Relaxed surfaces of ZnSnN2 (Pna21)

Miller indices refer to the conventional cell with roughly a = 5.8 Å, b = 6.7 Å, c = 5.5 Å. A slab's termination, or an adsorbate's site, needn't be the most stable one. Unless it was free, the lattice is the bulk crystal's, which may come from another functional.

A (320) slab (56 N, 28 Sn and 28 Zn atoms), relaxed in r2SCAN with the first 64 atoms held:
112
Lattice="5.4736 0 0 0 23.3393 0 0 0 26.1326" pbc="T T F"
Zn 2.738 0.502 10.54
N 2.079 2.438 10.535
Sn 2.741 6.321 10.513
N 4.816 6.333 10.543
N 2.079 8.281 10.531
Sn 2.741 12.155 10.514
N 4.816 12.175 10.539
Zn 0.002 14.112 10.533
N 2.054 14.109 10.518
Zn 2.738 18.006 10.54
Zn 0.002 19.947 10.533
N 2.054 19.935 10.522
N 4.79 0.505 10.556
Sn 0.004 2.458 10.56
Sn 0.004 8.292 10.56
N 4.79 18.018 10.551
Zn 2.738 3.423 12.227
N 4.79 3.435 12.238
Zn 0.002 5.364 12.22
N 2.054 5.352 12.209
Zn 2.738 9.258 12.227
N 4.79 9.261 12.242
Sn 0.004 11.214 12.246
N 2.079 11.194 12.221
Sn 2.741 15.077 12.2
N 4.816 15.089 12.229
Sn 0.004 17.048 12.247
N 2.079 17.037 12.217
Sn 2.741 20.911 12.2
N 4.816 20.931 12.225
Zn 0.002 22.868 12.22
N 2.054 22.865 12.204
Sn 2.741 0.494 13.886
N 4.816 0.506 13.916
Sn 0.004 2.465 13.933
N 2.079 2.453 13.904
Sn 2.741 6.328 13.887
N 4.816 6.348 13.912
Zn 0.002 8.285 13.906
N 2.054 8.281 13.891
Zn 2.738 12.179 13.913
N 4.79 12.191 13.924
Zn 0.002 14.12 13.906
N 2.054 14.108 13.895
Zn 2.738 18.014 13.913
N 4.79 18.017 13.929
Sn 0.004 19.97 13.933
N 2.079 19.95 13.908
Zn 2.738 3.43 15.6
N 4.79 3.434 15.616
Sn 0.004 5.387 15.619
N 2.079 5.367 15.594
Sn 2.741 9.25 15.573
N 4.816 9.262 15.603
Sn 0.004 11.221 15.62
N 2.079 11.209 15.59
Sn 2.741 15.084 15.573
N 4.816 15.104 15.598
Zn 0.002 17.041 15.593
N 2.054 17.037 15.577
Zn 2.738 20.935 15.6
N 4.79 20.947 15.611
Zn 0.002 22.876 15.593
N 2.054 22.864 15.582
Sn 2.759 12.072 7.113
Sn 2.737 17.98 7.091
N 2.014 19.909 7.135
N 4.789 12.094 7.225
N 2.084 14.035 7.216
N 4.762 18.056 7.237
Sn 0.102 13.913 7.412
Zn 0.126 19.77 7.407
N 2.015 5.346 8.834
Zn 5.47 11.002 8.819
N 2.029 11.144 8.832
N 2.071 16.991 8.829
Sn 2.72 20.887 8.768
N 4.794 20.948 8.797
N 4.823 3.444 8.875
Sn 2.814 3.506 8.931
N 4.792 9.205 8.897
Zn 2.731 15.075 8.851
N 4.764 15.094 8.854
Sn 5.47 17.033 8.856
N 2.108 22.853 8.895
Sn 0.118 22.805 9.008
Zn 0.115 5.243 9.126
Zn 2.926 9.384 9.131
Zn 0.172 2.36 17.026
Zn 0.122 8.052 17.013
Zn 2.865 12.325 17.01
Zn 2.87 6.58 17.053
N 2.044 2.541 17.205
N 4.745 6.364 17.229
N 2.002 8.264 17.189
N 4.761 12.168 17.249
N 4.782 0.584 17.314
Sn 2.699 0.669 17.281
N 2.054 14.098 17.297
Sn 2.706 17.955 17.349
N 4.79 18.006 17.306
N 2.054 19.931 17.255
Sn 5.465 19.93 17.32
Sn 5.434 14.078 17.383
Zn 2.833 21.09 18.633
Zn 0.101 16.772 18.724
Zn 2.833 15.317 18.77
Sn 0.089 22.77 18.804
N 2.073 22.858 18.9
N 4.706 15.106 18.958
N 1.972 17.006 18.966
N 4.727 20.954 18.953
